Relaxed structures from a DFT study of one Ne atom in amorphous Al2O3

They can include metastable forms, forms that only their symmetry keeps from distorting, and reference structures, such as a clean host or a free molecule. Many lattices were held, and may come from another functional. Learned potentials proposed many of the starting structures, and made any amorphous part.

A cell of the film with one added Ne (44 Al, 1 Ne and 66 O atoms), relaxed in r2SCAN+rVV10:
111
Lattice="10.4265 -0.0272 -0.0919 -0.0272 10.315 0.1834 -0.0919 0.1834 10.7896" pbc="T T T"
Al 0.551 5.87 0.14
O 0.557 2.15 0.213
O 4.754 5.83 0.168
Al 2.772 9.833 0.228
O 4.344 0.407 0.492
O 9.067 9.304 0.452
Al 10.058 0.567 0.668
O 8.72 1.787 0.743
Al 9.769 3.307 1.042
O 2.109 5.582 0.965
O 1.105 9.797 0.974
Al 0.047 8.241 1.078
Al 6.966 4.561 1.163
O 9.646 6.59 1.198
Al 7.304 9.279 1.235
Al 2.042 2.72 1.317
O 5.671 8.523 1.345
O 6.035 3.069 1.58
O 8.377 3.893 1.938
Al 7.552 2.16 2.027
O 6.876 0.386 2.141
O 6.851 5.997 2.16
O 0.668 3.532 2.297
O 2.042 1.291 2.388
O 3.191 9.229 2.422
Al 4.898 10.097 2.397
O 9.998 0.172 2.526
O 3.253 3.744 2.526
Al 2.761 5.436 2.543
Al 8.443 6.795 2.467
O 8.086 8.517 2.685
Al 4.8 3.004 2.836
O 0.78 8.097 2.835
Al 1.333 9.88 2.85
O 4.081 6.524 3.015
O 4.482 1.338 3.324
Al 5.667 5.93 3.48
Al 8.357 10.291 3.482
O 8.21 1.875 3.661
Al 3.673 8.133 3.729
O 1.557 5.532 3.836
O 5.534 4.186 3.943
O 9.299 6.304 3.939
Al 2.793 1.27 3.989
Al 1.088 3.798 4.014
O 5.155 9.047 3.999
Al 0.534 6.965 4.184
O 6.673 6.878 4.558
O 1.939 10.043 4.594
O 2.278 2.706 4.889
Al 8.681 3.014 4.964
O 10.304 3.551 5.106
Al 6.423 8.56 5.111
O 7.698 9.805 5.07
O 2.926 7.557 5.222
Al 8.165 6.17 5.259
O 7.701 4.494 5.366
Al 5.938 4.345 5.708
Ne 5.458 0.865 5.767
O 0.467 7.764 5.753
O 4.796 5.577 5.983
Al 1.91 8.896 6.027
O 8.29 2.014 6.315
Al 8.301 0.278 6.373
O 8.304 7.424 6.417
Al 3.293 6.22 6.454
Al 1.782 2.833 6.683
O 2.053 4.947 6.675
O 5.937 8.436 6.811
O 3.312 9.656 6.833
O 1.415 1.068 6.957
O 5.964 3.173 6.962
O 9.713 9.772 6.986
Al 9.822 7.917 7.256
O 3.381 2.412 7.526
Al 3.068 0.678 7.81
Al 4.522 8.723 7.849
O 7.418 0.444 7.899
Al 7.258 2.261 7.864
O 3.372 7.303 7.908
Al 7.138 7.562 7.856
Al 0.91 5.074 8
O 9.828 5.953 8.004
O 1.067 8.556 8.009
O 0.735 3.333 8.137
O 7.044 5.789 8.051
Al 4.729 3.204 8.243
Al 0.549 10.341 8.298
O 8.504 3.251 8.707
O 8.484 8.312 8.741
O 4.561 10.267 8.779
O 4.401 4.767 8.885
Al 8.474 5.039 9.003
O 2.058 0.271 9.249
O 9.794 0.76 9.184
O 5.871 2.292 9.232
Al 2.058 7.646 9.219
O 5.689 7.656 9.246
Al 10.106 2.585 9.251
O 1.815 5.792 9.36
Al 5.762 5.789 9.381
Al 8.268 9.929 9.451
Al 5.402 0.757 9.915
O 7.17 5.167 10.322
O 9.868 4.616 10.364
Al 3.21 5.012 10.35
O 0.676 7.729 10.413
O 3.22 8.39 10.425
O 6.835 10.213 10.467
O 2.931 3.364 10.746
Al 4.809 7.783 10.877

A cell of the film with one added Ne (44 Al, 1 Ne and 66 O atoms), relaxed in r2SCAN+rVV10:
111
Lattice="10.7622 0.0518 -0.1231 0.0518 10.4534 0.0866 -0.1231 0.0866 10.4539" pbc="T T T"
Al 6.678 7.49 -0.014
O 0.346 1.062 0.297
O 3.084 4.427 0.416
Ne 8.58 2.228 0.529
O 5.582 8.919 0.882
Al 9.171 9.434 0.886
O 0.225 6.222 1.036
O 2.986 7.194 1.027
O 8.114 8.04 0.956
Al 3.822 8.798 1.031
O 6.002 1.37 1.097
Al 7.008 4.796 1.188
Al 10.422 4.667 1.304
Al 1.051 0.192 1.563
O 2.822 10.164 1.638
O 10.692 9.375 1.875
O 8.158 10.489 1.871
O 8.716 4.423 1.964
Al 6.321 10.128 1.985
Al 2.753 3.85 2.061
O 0.983 3.679 2.226
O 6.668 6.196 2.349
O 3.691 2.421 2.524
O 5.952 3.928 2.462
Al 5.574 2.201 2.637
Al 7.798 7.511 2.642
Al 2.828 6.933 2.735
Al 3.316 0.714 3.009
O 3.289 5.27 3.033
O 5.083 0.401 3.11
O 1.367 1.039 3.137
O 3.954 8.222 3.063
Al 8.545 0.948 3.174
O 9.687 2.207 3.152
O 6.755 8.809 3.206
Al 10.757 8.238 3.273
O 9.259 7.511 3.492
O 7.189 2.019 3.664
Al 8.624 3.714 3.661
O 1.417 7.176 3.692
Al 0.518 2.798 3.824
Al 6.009 5.13 3.857
Al 5.361 8.264 4.065
O 10.201 4.232 4.376
O 8.468 0.112 4.703
O 2.022 3.501 4.674
O 7.438 4.57 4.719
Al 3.141 4.819 4.736
O 3.056 0.187 4.789
Al 1.282 0.269 4.804
O 5.66 6.666 4.787
O 0.619 9.156 4.815
O 4.724 4.136 4.989
Al 7.258 1.338 5.445
O 0.585 1.662 5.535
Al 1.457 7.593 5.533
O 5.461 9.029 5.649
O 5.494 1.455 5.673
O 2.705 6.132 5.788
Al 10.442 5.091 5.881
Al 4.533 10.473 5.914
O 0.017 6.786 6.062
Al 8.634 9.51 6.162
O 8.037 2.664 6.267
Al 1.56 2.894 6.323
Al 4.798 2.952 6.303
Al 6.133 7.308 6.444
O 7.879 7.939 6.386
Al 7.486 4.439 6.661
O 8.961 5.457 6.708
O 3.181 2.377 6.868
O 7.61 0.215 7.002
O 0.778 4.216 7.043
O 2.178 8.189 7.047
Al 9.427 7.204 7.073
O 9.945 9.141 7.268
O 6.568 5.89 7.424
O 5.818 3.607 7.502
Al 3.056 6.559 7.485
O 4.601 7.481 7.505
O 4.208 10.429 7.663
Al 8.236 2.215 7.967
O 1.491 0.128 8.207
Al 2.927 1.209 8.296
O 9.858 1.593 8.326
O 8.125 3.883 8.44
O 3.774 5.037 8.495
Al 4.739 8.931 8.476
Al 1.964 8.877 8.655
Al 10.484 10.267 8.662
Al 5.715 5.038 8.751
O 9.827 6.664 8.762
Al 7.456 10.21 8.778
O 6.976 1.421 9.043
O 1.73 2.625 8.98
O 6.44 8.804 8.983
O 2.051 6.728 9.089
Al 8.92 5.19 9.227
O 4.096 2.099 9.404
Al 3.114 3.597 9.363
Al 0.096 2.475 9.616
O 0.556 8.784 9.727
O 3.443 9.02 9.654
O 8.948 9.941 9.653
Al 5.76 2.24 10.002
O 5.135 6.524 10.016
Al 0.417 7.029 9.952
O 10.17 4.092 10.077
O 5.957 3.971 10.246
O 7.573 5.907 10.214
Al 3.4 6.155 10.212

A cell of the film with one added Ne (44 Al, 1 Ne and 66 O atoms), relaxed in r2SCAN+rVV10:
111
Lattice="10.7622 0.0518 -0.1231 0.0518 10.4534 0.0866 -0.1231 0.0866 10.4539" pbc="T T T"
Al 6.684 7.492 -0.007
O 0.29 0.981 0.288
O 3.111 4.403 0.409
Ne 2.628 1.815 0.644
O 5.579 8.917 0.887
Al 9.159 9.462 0.876
O 0.201 6.161 1
O 2.981 7.175 1.039
O 8.118 8.058 0.962
O 5.933 1.387 1.091
Al 3.823 8.775 1.063
Al 7.008 4.786 1.187
Al 10.417 4.61 1.312
Al 1.014 0.153 1.598
O 8.085 0.101 1.728
O 2.781 10.081 1.725
O 8.696 4.358 1.94
O 10.645 9.364 1.91
Al 6.313 10.139 1.971
Al 2.785 3.853 2.085
O 1.009 3.654 2.22
O 6.677 6.196 2.342
O 5.933 3.936 2.453
Al 7.807 7.508 2.639
Al 5.566 2.207 2.661
O 3.711 2.44 2.677
Al 2.834 6.935 2.75
O 3.295 5.276 3.047
O 5.083 0.38 3.115
Al 3.314 0.695 3.058
O 1.363 1.038 3.15
O 3.99 8.194 3.061
Al 8.541 0.946 3.158
O 9.698 2.189 3.151
O 6.785 8.827 3.195
Al 10.739 8.229 3.306
O 9.257 7.465 3.504
O 7.192 2.024 3.656
Al 8.608 3.688 3.652
O 1.422 7.195 3.696
Al 0.522 2.798 3.827
Al 6.005 5.138 3.851
Al 5.395 8.274 4.059
O 10.192 4.238 4.335
O 8.461 0.112 4.695
O 1.999 3.528 4.689
O 7.424 4.549 4.7
O 3.047 0.167 4.818
Al 1.272 0.276 4.825
Al 3.137 4.826 4.751
O 5.69 6.678 4.784
O 0.609 9.164 4.829
O 4.723 4.162 5.003
Al 7.26 1.343 5.441
O 0.582 1.673 5.55
Al 1.469 7.611 5.543
O 5.479 9.037 5.644
O 5.493 1.461 5.662
Al 10.436 5.116 5.832
O 2.717 6.159 5.786
Al 4.545 10.469 5.916
O 0.025 6.806 6.049
Al 8.636 9.525 6.172
O 8.049 2.666 6.255
Al 1.54 2.918 6.341
Al 4.804 2.962 6.297
Al 6.14 7.321 6.445
O 7.877 7.959 6.398
Al 7.495 4.452 6.641
O 8.943 5.488 6.616
O 3.177 2.388 6.837
O 7.598 0.231 7.004
O 0.76 4.259 7.022
Al 9.422 7.196 7.056
O 2.181 8.2 7.065
O 9.953 9.146 7.264
O 6.569 5.899 7.419
O 5.839 3.606 7.493
Al 3.066 6.576 7.486
O 4.609 7.5 7.509
O 4.218 10.428 7.663
Al 8.251 2.235 7.961
O 1.503 0.128 8.231
Al 2.938 1.215 8.249
O 9.857 1.574 8.306
O 8.157 3.916 8.399
O 3.782 5.049 8.468
Al 4.741 8.936 8.498
Al 5.718 5.042 8.734
O 9.834 6.623 8.737
Al 1.97 8.876 8.678
Al 10.483 10.253 8.669
Al 7.459 10.228 8.781
O 1.699 2.644 8.918
O 6.441 8.823 8.998
O 7.034 1.448 9.089
O 2.062 6.72 9.096
O 4.126 2.144 9.309
Al 3.097 3.618 9.305
Al 8.926 5.177 9.275
Al 0.076 2.426 9.617
O 8.947 9.916 9.634
O 0.551 8.762 9.731
O 3.444 9.027 9.679
Al 0.413 7.004 9.938
Al 5.769 2.26 9.989
O 5.138 6.528 10.012
O 10.126 4.01 10.106
O 5.977 3.985 10.231
O 7.586 5.917 10.233
Al 3.409 6.148 10.223

A cell of the film with one added Ne (44 Al, 1 Ne and 66 O atoms), relaxed in r2SCAN+rVV10:
111
Lattice="10.7622 0.0518 -0.1231 0.0518 10.4534 0.0866 -0.1231 0.0866 10.4539" pbc="T T T"
O 0.371 0.943 0.271
O 3.107 4.406 0.391
O 10.586 5.923 0.422
Al 9.207 9.458 0.839
O 8.154 8.041 0.937
O 5.601 8.95 0.858
O 2.945 7.165 0.995
Al 3.838 8.771 1.016
O 6.011 1.393 1.105
Al 10.356 4.345 1.229
Al 6.997 4.783 1.228
Al 1.093 0.17 1.579
O 2.863 10.156 1.643
O 8.115 0.066 1.71
O 8.662 4.262 1.92
O 10.71 9.38 1.873
Al 2.776 3.837 2.03
Al 6.331 10.159 1.956
O 1.009 3.604 2.194
O 6.767 6.193 2.381
O 3.702 2.419 2.534
O 5.889 3.963 2.477
Al 5.582 2.223 2.646
Al 7.832 7.568 2.638
Al 2.875 6.953 2.717
Ne 10.619 5.812 2.889
Al 3.353 0.709 3.011
O 9.752 2.125 3.045
O 3.245 5.271 3.023
O 4.032 8.218 2.971
O 5.127 0.43 3.122
Al 8.563 0.923 3.131
O 1.414 1.011 3.157
O 6.768 8.851 3.172
Al 0.012 8.341 3.485
Al 8.577 3.59 3.648
O 9.243 7.731 3.555
O 7.263 2.072 3.653
O 1.491 7.362 3.654
Al 0.534 2.725 3.831
Al 6.009 5.153 3.859
Al 5.387 8.297 4.036
O 10.151 4.052 4.413
O 8.477 0.153 4.688
O 2.005 3.524 4.679
O 7.412 4.521 4.678
Al 3.148 4.818 4.729
O 5.644 6.69 4.75
O 3.115 0.193 4.793
Al 1.354 0.281 4.853
O 0.636 9.211 4.909
O 4.729 4.169 5.026
Al 7.301 1.369 5.492
O 0.626 1.662 5.549
Al 1.502 7.609 5.528
O 5.466 9.047 5.618
O 5.528 1.52 5.66
O 2.727 6.157 5.747
Al 10.473 5.039 5.827
O 0.054 6.748 5.936
Al 4.596 10.515 5.913
Al 8.584 9.501 6.109
O 8.071 2.694 6.338
Al 1.585 2.906 6.337
O 7.852 7.927 6.276
Al 4.833 3.001 6.355
Al 6.114 7.324 6.411
O 8.954 5.464 6.478
Al 7.507 4.489 6.563
O 7.519 0.167 6.943
O 3.209 2.392 6.873
Al 9.395 7.159 6.893
O 2.204 8.187 7.039
O 0.773 4.209 7.059
O 9.914 9.119 7.179
O 6.593 5.911 7.346
Al 3.1 6.536 7.462
O 4.62 7.506 7.49
O 5.882 3.609 7.561
O 4.247 10.448 7.655
Al 8.301 2.397 8.066
O 1.501 0.1 8.185
Al 2.951 1.192 8.293
O 9.86 1.555 8.26
O 8.109 4.113 8.461
O 3.68 5.063 8.457
Al 4.756 8.944 8.467
O 9.808 6.64 8.552
Al 10.466 10.2 8.563
Al 1.98 8.842 8.659
Al 7.478 10.263 8.738
Al 6.221 5.007 8.841
O 1.773 2.58 8.974
O 6.455 8.856 8.98
O 7.094 1.493 9.081
O 2.051 6.773 9.06
Al 3.154 3.605 9.307
O 4.141 2.099 9.385
Al 9.087 5.262 9.43
Al 0.152 2.306 9.571
O 3.455 9.037 9.648
O 8.96 9.922 9.597
O 0.518 8.74 9.67
Al 0.376 6.983 9.759
Al 5.792 2.24 10.003
O 5.15 6.56 10.048
O 10.034 3.743 10.063
Al 3.43 6.127 10.146
O 7.517 5.911 10.159
O 6.031 3.944 10.307
Al 6.544 7.64 10.436

A cell of the film with one added Ne (44 Al, 1 Ne and 66 O atoms), relaxed in r2SCAN+rVV10:
111
Lattice="10.7622 0.0518 -0.1231 0.0518 10.4534 0.0866 -0.1231 0.0866 10.4539" pbc="T T T"
Al 6.695 7.524 0.017
O 0.254 0.962 0.353
O 3.133 4.454 0.456
O 5.601 8.927 0.914
Al 9.2 9.477 0.881
O 0.189 6.133 0.983
O 8.141 8.075 0.982
O 6.024 1.402 1.111
O 3.002 7.21 1.058
Al 3.84 8.816 1.057
Al 6.987 4.811 1.223
Al 10.376 4.6 1.358
Al 1.05 0.148 1.6
O 2.829 10.167 1.66
O 8.122 0.087 1.756
O 10.696 9.33 1.906
O 8.66 4.386 1.987
Al 6.344 10.152 1.991
Al 2.766 3.863 2.087
O 0.997 3.657 2.221
O 6.659 6.222 2.372
O 3.693 2.424 2.537
O 5.912 3.953 2.482
Al 5.574 2.218 2.65
Al 7.814 7.521 2.657
Al 2.859 6.947 2.767
Al 3.325 0.722 3.023
O 5.097 0.415 3.114
O 1.372 1.025 3.145
O 9.694 2.196 3.136
O 3.297 5.28 3.069
O 3.974 8.245 3.085
Al 8.546 0.952 3.178
O 6.791 8.839 3.223
Al 10.754 8.208 3.306
O 9.266 7.457 3.522
O 7.203 2.044 3.678
Al 8.585 3.681 3.675
O 1.433 7.166 3.709
Al 0.514 2.777 3.812
Al 5.988 5.147 3.88
Al 5.39 8.291 4.075
O 10.19 4.234 4.316
O 8.461 0.122 4.712
O 2.028 3.48 4.661
O 7.405 4.554 4.724
Al 1.289 0.246 4.806
O 3.064 0.196 4.801
Al 3.128 4.815 4.767
O 5.66 6.689 4.804
O 0.619 9.14 4.827
O 4.71 4.148 5.034
Al 7.255 1.35 5.468
O 0.568 1.633 5.513
Al 1.473 7.598 5.555
O 5.486 1.477 5.685
O 5.476 9.054 5.658
Al 10.421 5.086 5.827
O 2.712 6.13 5.826
Al 4.537 10.485 5.933
O 0.055 6.77 6.094
Al 8.628 9.521 6.177
O 8.045 2.676 6.282
Al 1.552 2.851 6.289
Al 4.784 2.961 6.344
O 7.875 7.954 6.402
Al 6.14 7.332 6.457
O 8.934 5.496 6.597
Al 7.486 4.465 6.657
O 3.154 2.391 6.921
O 7.593 0.223 7.009
O 0.696 4.125 6.969
O 2.213 8.236 7.035
Al 9.422 7.184 7.061
O 9.952 9.134 7.261
O 6.554 5.903 7.429
O 5.811 3.612 7.541
Al 3.096 6.617 7.495
O 4.63 7.527 7.535
O 4.223 10.457 7.68
Al 8.29 2.273 7.986
O 1.496 0.116 8.227
O 9.884 1.587 8.334
Al 2.926 1.203 8.351
O 8.151 3.956 8.401
O 3.752 5.059 8.533
Al 4.759 8.976 8.512
Al 10.491 10.251 8.65
Al 1.988 8.86 8.69
Al 5.704 5.059 8.757
O 9.822 6.618 8.757
Al 7.475 10.251 8.792
O 6.453 8.852 9.022
O 7.072 1.476 9.094
O 1.752 2.563 9.147
Ne 1.041 4.876 9.141
O 2.13 6.897 9.106
Al 8.902 5.18 9.341
O 4.149 2.102 9.412
Al 3.15 3.579 9.424
O 8.96 9.923 9.636
Al 0.07 2.395 9.712
O 0.545 8.791 9.743
O 3.467 9.102 9.692
Al 5.811 2.271 10.014
O 5.154 6.557 10.022
Al 0.391 7.054 9.961
O 10 3.929 10.199
Al 3.429 6.185 10.233
O 5.969 4.004 10.257
O 7.579 5.937 10.278
